Relaxed structures from a DFT study of interstitial Na at the I2 stacking fault on (0001) in GaN (P63mc)

They can include metastable forms and reference structures, such as a clean host or a free molecule. Learned potentials proposed many of the starting structures, and made any amorphous part.

A guest at one site (Ga120N120Na, charge +1), relaxed in r2SCAN:
241
Lattice="9.551 -5.5143 0 0 11.0286 0 -1.5918 -0.9191 25.9299" pbc="T T T"
Na 1.592 0.92 0.927
N 4.777 -2.76 1.943
N 7.94 -2.745 1.947
N -0.031 -0.017 1.939
N 3.215 -0.017 1.939
N 6.371 0.001 1.943
N 1.592 2.794 1.939
N 4.795 2.769 1.947
N 7.957 2.755 1.943
N -0.002 5.518 1.943
N 3.186 5.519 1.943
N 6.364 5.515 1.943
N 1.592 8.25 1.947
Ga 6.359 -3.679 2.6
Ga 1.592 -0.988 2.645
Ga 4.793 -0.928 2.606
Ga 7.958 -0.91 2.6
Ga 6.375 1.836 2.6
Ga -0.06 1.874 2.645
Ga 3.244 1.874 2.645
Ga 1.592 4.616 2.606
Ga 4.777 4.605 2.6
Ga 7.942 4.586 2.606
Ga -0.007 7.348 2.6
Ga 3.191 7.348 2.6
N 6.367 -3.676 4.545
N 4.78 -0.92 4.548
N 7.96 -0.917 4.545
N 6.368 1.838 4.545
N 1.592 4.601 4.548
N 4.775 4.597 4.545
N 7.956 4.594 4.548
N -0.001 7.354 4.545
N 3.185 7.354 4.545
N 1.592 -0.923 4.563
N -0.004 1.842 4.563
N 3.188 1.842 4.563
Ga 4.776 -2.758 5.198
Ga 7.948 -2.75 5.207
Ga -0.007 -0.003 5.202
Ga 3.191 -0.003 5.202
Ga 6.37 0.002 5.198
Ga 1.592 2.766 5.202
Ga 4.787 2.765 5.207
Ga 7.959 2.756 5.198
Ga -0.001 5.516 5.198
Ga 3.186 5.516 5.198
Ga 6.366 5.516 5.198
Ga 1.592 8.259 5.207
N 4.776 -2.757 7.141
N 7.958 -2.755 7.145
N 0 0.001 7.142
N 3.185 0.001 7.142
N 6.368 0.001 7.141
N 1.592 2.759 7.142
N 4.778 2.759 7.145
N 7.96 2.758 7.141
N 0 5.515 7.141
N 3.185 5.515 7.141
N 6.368 5.516 7.141
N 1.592 8.27 7.145
Ga 6.366 -3.676 7.79
Ga 1.592 -0.919 7.789
Ga 4.777 -0.919 7.789
Ga 7.96 -0.916 7.79
Ga 0 1.839 7.789
Ga 3.185 1.839 7.789
Ga 6.369 1.838 7.79
Ga 1.592 4.598 7.789
Ga 4.776 4.598 7.79
Ga 7.958 4.595 7.789
Ga -0.001 7.352 7.79
Ga 3.185 7.352 7.79
N 6.368 -3.675 9.735
N 1.593 -0.918 9.733
N 4.776 -0.918 9.733
N 7.96 -0.918 9.735
N 0.001 1.839 9.733
N 3.184 1.839 9.733
N 6.368 1.839 9.735
N 1.593 4.596 9.733
N 4.776 4.597 9.735
N 7.96 4.596 9.733
N 0 7.353 9.735
N 3.185 7.353 9.735
Ga 4.776 -2.756 10.376
Ga 7.96 -2.756 10.375
Ga 0.001 0.001 10.374
Ga 3.184 0.001 10.375
Ga 6.368 0.001 10.376
Ga 1.593 2.758 10.375
Ga 4.776 2.758 10.375
Ga 7.96 2.758 10.376
Ga 0.001 5.515 10.376
Ga 3.184 5.515 10.376
Ga 6.368 5.515 10.376
Ga 1.592 8.272 10.375
N 4.776 -2.756 12.325
N 7.96 -2.756 12.325
N 0.001 0.001 12.324
N 3.184 0.001 12.324
N 6.368 0.001 12.325
N 1.593 2.758 12.324
N 4.776 2.758 12.325
N 7.96 2.758 12.325
N 0.001 5.515 12.325
N 3.184 5.515 12.325
N 6.368 5.515 12.325
N 1.592 8.273 12.325
Ga 7.96 -4.595 12.965
Ga 3.184 -1.837 12.965
Ga 6.368 -1.837 12.965
Ga 1.592 0.92 12.964
Ga 4.776 0.92 12.965
Ga 7.96 0.92 12.965
Ga 0.001 3.677 12.965
Ga 3.184 3.677 12.965
Ga 6.368 3.677 12.965
Ga 1.592 6.434 12.965
Ga 4.776 6.434 12.965
Ga 0.001 9.192 12.965
N 7.961 -4.595 14.917
N 3.184 -1.837 14.917
N 6.368 -1.837 14.917
N 1.592 0.919 14.917
N 4.776 0.92 14.917
N 7.96 0.92 14.917
N 0.001 3.676 14.917
N 3.184 3.677 14.917
N 6.369 3.677 14.917
N 1.592 6.435 14.917
N 4.776 6.434 14.917
N 0.001 9.192 14.917
Ga 6.369 -3.676 15.554
Ga 1.592 -0.918 15.557
Ga 4.776 -0.919 15.554
Ga 7.96 -0.918 15.554
Ga 0.001 1.838 15.557
Ga 3.183 1.838 15.554
Ga 6.368 1.839 15.554
Ga 1.592 4.596 15.554
Ga 4.776 4.596 15.554
Ga 7.96 4.596 15.557
Ga 0.001 7.355 15.554
Ga 3.184 7.354 15.554
N 6.37 -3.677 17.507
N 1.592 -0.918 17.511
N 4.776 -0.919 17.508
N 7.961 -0.918 17.508
N 0.001 1.838 17.511
N 3.182 1.837 17.507
N 6.367 1.84 17.508
N 1.591 4.596 17.508
N 4.776 4.595 17.508
N 7.96 4.596 17.511
N 0 7.356 17.507
N 3.185 7.354 17.508
Ga 7.96 -4.595 18.144
Ga 3.184 -1.837 18.141
Ga 6.369 -1.839 18.136
Ga 1.592 0.919 18.144
Ga 4.774 0.92 18.136
Ga 7.961 0.921 18.136
Ga 0.001 3.676 18.141
Ga 3.184 3.675 18.136
Ga 6.368 3.677 18.141
Ga 1.591 6.435 18.136
Ga 4.778 6.434 18.136
Ga 0.001 9.192 18.144
N 7.961 -4.596 20.104
N 3.184 -1.837 20.1
N 6.369 -1.84 20.091
N 1.591 0.919 20.104
N 4.773 0.92 20.091
N 7.961 0.923 20.091
N 0 3.677 20.1
N 3.182 3.674 20.091
N 6.368 3.677 20.1
N 1.59 6.437 20.091
N 4.779 6.434 20.091
N 0 9.193 20.104
Ga 6.368 -3.676 20.728
Ga 1.593 -0.919 20.733
Ga 4.781 -0.917 20.717
Ga 7.956 -0.914 20.717
Ga 0 1.84 20.733
Ga 3.184 1.839 20.728
Ga 6.366 1.833 20.717
Ga 1.596 4.6 20.717
Ga 4.77 4.597 20.717
Ga 7.959 4.595 20.733
Ga 3.186 7.348 20.717
Ga 0 7.353 20.728
N 6.37 -3.677 22.689
N 1.6 -0.923 22.702
N 4.79 -0.918 22.673
N 7.952 -0.906 22.673
N 0 1.848 22.702
N 3.182 1.837 22.689
N 6.361 1.827 22.673
N 1.599 4.608 22.673
N 4.762 4.596 22.673
N 7.952 4.591 22.702
N 3.191 7.341 22.673
N 0 7.356 22.689
Ga 7.958 -4.594 23.323
Ga 3.213 -1.854 23.272
Ga 6.376 -1.838 23.315
Ga 1.594 0.921 23.323
Ga 4.771 0.913 23.315
Ga 7.956 0.927 23.315
Ga 0 3.711 23.272
Ga 3.176 3.677 23.315
Ga 6.338 3.66 23.272
Ga 1.596 6.441 23.315
Ga 4.78 6.427 23.315
Ga 0 9.189 23.323
N 3.282 -1.894 25.231
N 6.269 3.62 25.231
N 0 3.79 25.231
N 7.978 -4.605 25.297
N 6.394 -1.843 25.276
N 1.574 0.909 25.297
N 4.757 0.899 25.276
N 7.951 0.946 25.276
N 3.157 3.671 25.276
N 4.794 6.414 25.276
N 1.6 6.46 25.276
N 0 9.212 25.297
Ga 1.756 -1.013 25.824
Ga 0 2.028 25.824
Ga 7.795 4.501 25.824
Ga 6.374 -3.679 25.924
Ga 4.817 -0.927 25.925
Ga 7.946 -0.878 25.925
Ga 3.177 1.835 25.924
Ga 6.339 1.807 25.925
Ga 1.605 4.637 25.925
Ga 4.734 4.587 25.925
Ga 3.212 7.321 25.925
Ga 0 7.361 25.924

A guest at one site (Ga120N120Na, charge +1), relaxed in r2SCAN:
241
Lattice="9.551 -5.5143 0 0 11.0286 0 -1.5918 -0.9191 25.9299" pbc="T T T"
Ga 7.942 -2.747 0.013
Ga 6.375 0.004 0.007
Ga 9.544 0.005 0.007
Ga 7.958 2.749 0.007
Ga 4.793 2.768 0.013
Ga 3.191 5.52 0.007
Ga 6.36 5.518 0.007
Ga 1.592 8.251 0.013
Ga 4.777 8.263 0.007
Ga 3.244 -0.034 0.053
Ga 1.592 2.827 0.053
Ga 9.491 5.48 0.053
N 4.775 -2.758 1.952
N 7.956 -2.755 1.955
N -0.004 -0.002 1.97
N 3.188 -0.002 1.97
N 6.368 0.001 1.952
N 1.592 2.763 1.97
N 4.779 2.76 1.955
N 7.96 2.757 1.952
N -0.001 5.514 1.952
N 3.185 5.514 1.952
N 6.367 5.516 1.952
N 1.592 8.267 1.955
Ga 6.366 -3.677 2.605
Ga 1.592 -0.927 2.61
Ga 4.787 -0.925 2.614
Ga 7.959 -0.917 2.605
Ga -0.007 1.842 2.609
Ga 3.191 1.842 2.61
Ga 6.369 1.837 2.605
Ga 1.592 4.608 2.614
Ga 4.776 4.598 2.605
Ga 7.948 4.589 2.614
Ga -0.002 7.351 2.605
Ga 3.186 7.351 2.605
N 6.367 -3.676 4.548
N 1.592 -0.919 4.549
N 7.96 -0.918 4.548
N 0 1.839 4.549
N 3.184 1.839 4.549
N 6.368 1.838 4.548
N 4.776 4.596 4.548
N 0 7.353 4.548
N 3.184 7.353 4.548
N 4.778 -0.92 4.552
N 1.592 4.598 4.552
N 7.958 4.594 4.552
Ga 4.776 -2.759 5.198
Ga 7.958 -2.756 5.196
Ga 0 0 5.196
Ga 3.184 0 5.196
Ga 6.369 0.001 5.198
Ga 1.592 2.758 5.196
Ga 4.777 2.758 5.196
Ga 7.959 2.756 5.198
Ga -0.001 5.515 5.198
Ga 3.185 5.515 5.198
Ga 6.366 5.515 5.198
Ga 1.592 8.27 5.196
N 4.776 -2.757 7.141
N 7.959 -2.757 7.14
N 0 0 7.14
N 3.184 0 7.14
N 6.368 0 7.141
N 1.592 2.757 7.14
N 4.776 2.757 7.14
N 7.96 2.757 7.141
N 0 5.515 7.141
N 3.184 5.515 7.141
N 6.367 5.515 7.141
N 1.592 8.271 7.14
Ga 6.368 -3.676 7.785
Ga 1.592 -0.919 7.784
Ga 4.776 -0.919 7.784
Ga 7.959 -0.919 7.785
Ga 0 1.838 7.784
Ga 3.184 1.838 7.783
Ga 6.368 1.838 7.785
Ga 1.592 4.595 7.784
Ga 4.776 4.595 7.785
Ga 7.96 4.595 7.784
Ga 0 7.353 7.785
Ga 3.184 7.353 7.785
N 6.367 -3.676 9.732
N 1.592 -0.919 9.731
N 4.776 -0.918 9.731
N 7.959 -0.919 9.732
N 0 1.838 9.731
N 3.184 1.839 9.731
N 6.368 1.838 9.732
N 1.592 4.595 9.731
N 4.776 4.596 9.732
N 7.96 4.596 9.732
N 0 7.352 9.732
N 3.184 7.353 9.732
Ga 4.775 -2.757 10.369
Ga 7.959 -2.757 10.369
Ga 0 0 10.37
Ga 3.184 0.001 10.369
Ga 6.368 0 10.369
Ga 1.592 2.757 10.369
Ga 4.776 2.758 10.369
Ga 7.96 2.757 10.369
Ga 0 5.514 10.369
Ga 3.184 5.514 10.369
Ga 6.368 5.515 10.369
Ga 1.592 8.272 10.369
N 4.775 -2.756 12.321
N 7.959 -2.758 12.322
N 0 0 12.323
N 3.183 0.001 12.322
N 6.367 0 12.322
N 1.592 2.757 12.322
N 4.777 2.758 12.321
N 7.96 2.757 12.322
N 0 5.513 12.321
N 3.184 5.515 12.322
N 6.368 5.515 12.322
N 1.591 8.272 12.322
Ga 7.96 -4.595 12.96
Ga 3.182 -1.837 12.957
Ga 6.367 -1.838 12.957
Ga 1.592 0.919 12.96
Ga 4.775 0.92 12.957
Ga 7.96 0.919 12.957
Ga 0 3.675 12.957
Ga 3.184 3.676 12.957
Ga 6.369 3.677 12.957
Ga 1.591 6.433 12.957
Ga 4.776 6.434 12.957
Ga 0 9.191 12.96
N 7.96 -4.595 14.917
N 3.181 -1.836 14.912
N 6.367 -1.839 14.913
N 1.591 0.919 14.917
N 4.775 0.92 14.913
N 7.96 0.919 14.913
N 0 3.674 14.912
N 3.184 3.676 14.913
N 6.37 3.678 14.912
N 1.591 6.433 14.913
N 4.776 6.435 14.913
N 0 9.191 14.917
Ga 6.368 -3.676 15.549
Ga 4.774 -0.919 15.544
Ga 7.96 -0.92 15.544
Ga 3.183 1.838 15.549
Ga 6.368 1.84 15.544
Ga 1.591 4.594 15.544
Ga 4.777 4.595 15.544
Ga 0 7.353 15.549
Ga 3.183 7.354 15.544
Ga 1.591 -0.918 15.553
Ga 0 1.837 15.553
Ga 7.96 4.596 15.553
N 6.367 -3.676 17.508
N 1.59 -0.918 17.512
N 4.772 -0.919 17.499
N 7.961 -0.922 17.499
N 0 1.836 17.512
N 3.183 1.838 17.508
N 6.369 1.841 17.499
N 1.59 4.593 17.499
N 4.779 4.595 17.499
N 7.961 4.596 17.512
N 0 7.353 17.508
N 3.182 7.356 17.499
Ga 7.958 -4.595 18.14
Ga 3.183 -1.838 18.136
Ga 6.365 -1.833 18.124
Ga 1.593 0.92 18.14
Ga 4.781 0.918 18.124
Ga 7.955 0.915 18.124
Ga 0 3.676 18.136
Ga 3.186 3.682 18.124
Ga 6.368 3.677 18.136
Ga 1.595 6.429 18.124
Ga 4.77 6.433 18.124
Ga 0 9.19 18.14
N 7.951 -4.591 20.11
N 3.181 -1.837 20.097
N 6.36 -1.826 20.08
N 1.6 0.924 20.11
N 4.789 0.919 20.08
N 7.952 0.907 20.08
N 0 3.674 20.097
N 3.191 3.689 20.08
N 6.37 3.678 20.097
N 1.599 6.422 20.08
N 4.762 6.434 20.08
N 0 9.182 20.11
Ga 6.338 -3.659 20.68
Ga 1.594 -0.92 20.731
Ga 4.771 -0.912 20.723
Ga 7.955 -0.926 20.723
Ga 0 1.84 20.731
Ga 6.376 1.839 20.723
Ga 3.213 1.855 20.68
Ga 1.596 4.588 20.723
Ga 4.78 4.602 20.723
Ga 7.957 4.594 20.731
Ga 0 7.319 20.68
Ga 3.175 7.353 20.723
N 6.269 -3.619 22.639
N 3.282 1.895 22.639
N 0 7.239 22.639
N 1.574 -0.908 22.705
N 4.757 -0.898 22.683
N 7.951 -0.945 22.683
N 0 1.817 22.705
N 6.394 1.844 22.683
N 1.6 4.569 22.683
N 4.794 4.616 22.683
N 7.977 4.606 22.705
N 3.157 7.358 22.683
Ga 7.795 -4.5 23.231
Ga 1.756 1.014 23.231
Ga 0 9.001 23.231
Ga 3.177 -1.834 23.331
Ga 6.339 -1.806 23.332
Ga 4.817 0.928 23.332
Ga 7.946 0.879 23.332
Ga 0 3.668 23.331
Ga 3.212 3.708 23.332
Ga 6.374 3.68 23.331
Ga 1.605 6.393 23.332
Ga 4.734 6.442 23.332
Na 0 0 24.264
N 7.928 -4.577 25.277
N 3.203 -1.849 25.284
N 6.366 -1.834 25.28
N 1.623 0.938 25.277
N 4.779 0.919 25.28
N 7.957 0.916 25.28
N 0 3.699 25.284
N 3.186 3.68 25.28
N 6.348 3.665 25.284
N 1.594 6.43 25.28
N 4.772 6.433 25.28
N 0 9.154 25.277

A guest at one site (Ga120N120Na, charge +1), relaxed in r2SCAN:
241
Lattice="9.551 -5.5143 0 0 11.0286 0 -1.5918 -0.9191 25.9299" pbc="T T T"
N 4.777 -2.756 1.939
N 7.962 -2.759 1.948
N 6.367 -0.002 1.939
N 4.778 2.756 1.948
N 7.964 2.758 1.939
N 0.005 5.51 1.939
N 3.185 5.51 1.939
N 6.374 5.513 1.939
N 1.595 8.27 1.948
N 0.005 -0.001 1.953
N 3.185 -0.001 1.953
N 1.595 2.754 1.953
Ga 6.365 -3.679 2.565
Ga 1.595 -0.921 2.581
Ga 4.778 -0.92 2.576
Ga 7.96 -0.915 2.565
Ga 0.002 1.837 2.581
Ga 3.187 1.837 2.581
Ga 6.376 1.836 2.565
Ga 1.595 4.593 2.576
Ga 4.78 4.599 2.565
Ga 7.963 4.594 2.576
Ga -0.001 7.347 2.565
Ga 3.19 7.347 2.565
N 6.356 -3.678 4.521
N 4.776 -0.919 4.538
N 7.955 -0.908 4.521
N 6.384 1.837 4.521
N 1.595 4.591 4.538
N 4.785 4.606 4.521
N 7.964 4.595 4.538
N -0.004 7.339 4.521
N 3.193 7.339 4.521
N 1.595 -0.929 4.551
N -0.005 1.841 4.551
N 3.194 1.841 4.551
Ga 7.933 -2.742 5.121
Ga 4.808 2.773 5.121
Ga 1.595 8.236 5.121
Ga 4.77 -2.758 5.164
Ga 0.001 -0.002 5.172
Ga 3.188 -0.002 5.172
Ga 6.366 0.006 5.164
Ga 1.595 2.758 5.172
Ga 7.97 2.756 5.164
Ga -0.001 5.506 5.164
Ga 3.19 5.506 5.164
Ga 6.375 5.52 5.164
N 4.751 -2.753 7.124
N 7.864 -2.702 7.08
N 0.021 0.009 7.146
N 3.168 0.009 7.146
N 6.351 0.019 7.124
N 1.595 2.735 7.146
N 4.876 2.812 7.08
N 7.989 2.762 7.124
N -0.006 5.487 7.124
N 3.195 5.486 7.124
N 6.389 5.534 7.124
N 1.595 8.157 7.08
Ga 1.594 -1.11 7.673
Ga -0.162 1.932 7.673
Ga 3.351 1.932 7.673
Ga 6.328 -3.669 7.773
Ga 4.771 -0.916 7.772
Ga 7.933 -0.889 7.773
Ga 6.412 1.846 7.773
Ga 1.595 4.586 7.773
Ga 4.807 4.626 7.773
Ga 7.969 4.598 7.773
Ga -0.011 7.31 7.773
Ga 3.2 7.31 7.773
Na 1.595 0.918 8.705
N 6.366 -3.677 9.722
N 1.595 -0.957 9.719
N 4.797 -0.931 9.726
N 7.96 -0.917 9.722
N 6.374 1.837 9.722
N -0.029 1.855 9.719
N 3.218 1.855 9.719
N 1.595 4.616 9.726
N 4.781 4.597 9.722
N 7.943 4.583 9.726
N 0.001 7.347 9.722
N 3.188 7.347 9.722
Ga 4.779 -2.767 10.376
Ga 7.944 -2.748 10.384
Ga -0.057 -0.036 10.423
Ga 3.247 -0.036 10.423
Ga 6.378 0.003 10.376
Ga 7.962 2.747 10.376
Ga 1.595 2.825 10.424
Ga 4.796 2.766 10.384
Ga -0.005 5.518 10.376
Ga 3.194 5.518 10.376
Ga 6.362 5.517 10.376
Ga 1.595 8.25 10.384
N 4.776 -2.759 12.323
N 7.957 -2.756 12.328
N -0.001 -0.004 12.343
N 3.191 -0.004 12.343
N 6.37 0.001 12.323
N 1.595 2.761 12.343
N 4.783 2.758 12.329
N 7.964 2.755 12.323
N 0.001 5.511 12.323
N 3.188 5.511 12.323
N 6.371 5.515 12.323
N 1.595 8.264 12.329
Ga 7.953 -4.591 12.985
Ga 3.186 -1.851 12.985
Ga 6.365 -1.837 12.977
Ga 1.595 0.918 12.981
Ga 4.788 0.923 12.985
Ga 7.962 0.918 12.976
Ga -0.007 3.68 12.985
Ga 3.196 3.68 12.985
Ga 6.376 3.678 12.977
Ga 1.595 6.426 12.977
Ga 4.778 6.432 12.976
Ga 0.003 9.178 12.985
N 7.961 -4.596 14.925
N 3.186 -1.841 14.925
N 6.369 -1.839 14.921
N 1.595 0.917 14.922
N 4.78 0.919 14.925
N 7.962 0.917 14.921
N 0.002 3.675 14.925
N 3.188 3.675 14.925
N 6.372 3.676 14.921
N 1.595 6.429 14.921
N 4.779 6.432 14.921
N 0.004 9.187 14.925
Ga 6.368 -3.676 15.572
Ga 1.595 -0.921 15.573
Ga 4.778 -0.92 15.573
Ga 7.96 -0.92 15.573
Ga 0.003 1.837 15.573
Ga 3.187 1.837 15.573
Ga 6.372 1.838 15.573
Ga 1.595 4.593 15.573
Ga 4.781 4.595 15.573
Ga 7.963 4.594 15.573
Ga 0.004 7.348 15.572
Ga 3.186 7.348 15.573
N 6.37 -3.677 17.517
N 1.595 -0.921 17.517
N 4.778 -0.921 17.517
N 7.962 -0.921 17.517
N 0.003 1.836 17.517
N 3.187 1.836 17.517
N 6.371 1.837 17.517
N 1.595 4.593 17.517
N 4.779 4.594 17.517
N 7.963 4.594 17.517
N 0.003 7.35 17.517
N 3.187 7.35 17.517
Ga 7.962 -4.597 18.16
Ga 3.187 -1.84 18.16
Ga 6.37 -1.84 18.16
Ga 1.595 0.917 18.16
Ga 4.779 0.918 18.16
Ga 7.963 0.917 18.16
Ga 0.003 3.675 18.16
Ga 3.187 3.675 18.16
Ga 6.371 3.675 18.16
Ga 1.595 6.431 18.16
Ga 4.779 6.432 18.16
Ga 0.003 9.188 18.159
N 7.963 -4.597 20.107
N 3.187 -1.84 20.107
N 6.371 -1.84 20.108
N 1.595 0.917 20.107
N 4.779 0.917 20.107
N 7.963 0.917 20.108
N 0.003 3.674 20.107
N 3.187 3.674 20.107
N 6.371 3.675 20.108
N 1.595 6.432 20.108
N 4.779 6.432 20.108
N 0.003 9.189 20.107
Ga 6.371 -3.678 20.747
Ga 1.595 -0.921 20.747
Ga 4.779 -0.921 20.746
Ga 7.963 -0.921 20.747
Ga 0.003 1.836 20.747
Ga 3.187 1.836 20.746
Ga 6.371 1.836 20.746
Ga 1.595 4.593 20.746
Ga 4.779 4.593 20.746
Ga 7.963 4.594 20.747
Ga 0.003 7.351 20.747
Ga 3.187 7.351 20.746
N 6.371 -3.678 22.697
N 1.594 -0.92 22.697
N 4.779 -0.921 22.697
N 7.963 -0.921 22.697
N 0.003 1.835 22.697
N 3.186 1.836 22.697
N 6.371 1.837 22.697
N 1.595 4.593 22.697
N 4.779 4.594 22.697
N 7.963 4.594 22.697
N 0.003 7.352 22.697
N 3.187 7.351 22.697
Ga 7.963 -4.597 23.334
Ga 3.186 -1.839 23.332
Ga 6.371 -1.84 23.332
Ga 1.595 0.917 23.334
Ga 4.779 0.918 23.332
Ga 7.963 0.917 23.332
Ga 0.003 3.673 23.332
Ga 3.187 3.674 23.332
Ga 6.372 3.675 23.332
Ga 1.595 6.432 23.332
Ga 4.779 6.432 23.332
Ga 0.003 9.189 23.334
N 7.963 -4.597 25.289
N 3.185 -1.838 25.285
N 6.37 -1.841 25.286
N 1.594 0.917 25.289
N 4.778 0.918 25.286
N 7.963 0.917 25.286
N 0.003 3.672 25.285
N 3.188 3.674 25.286
N 6.373 3.676 25.285
N 1.594 6.432 25.286
N 4.779 6.433 25.286
N 0.003 9.19 25.289
Ga 3.186 -3.676 25.914
Ga 6.371 -3.678 25.919
Ga -1.588 -0.92 25.922
Ga 1.594 -0.92 25.922
Ga 4.777 -0.921 25.914
Ga 0.003 1.836 25.922
Ga 3.186 1.836 25.919
Ga 6.371 1.838 25.914
Ga -1.588 4.592 25.914
Ga 1.594 4.592 25.914
Ga 4.78 4.593 25.914
Ga 0.003 7.351 25.919
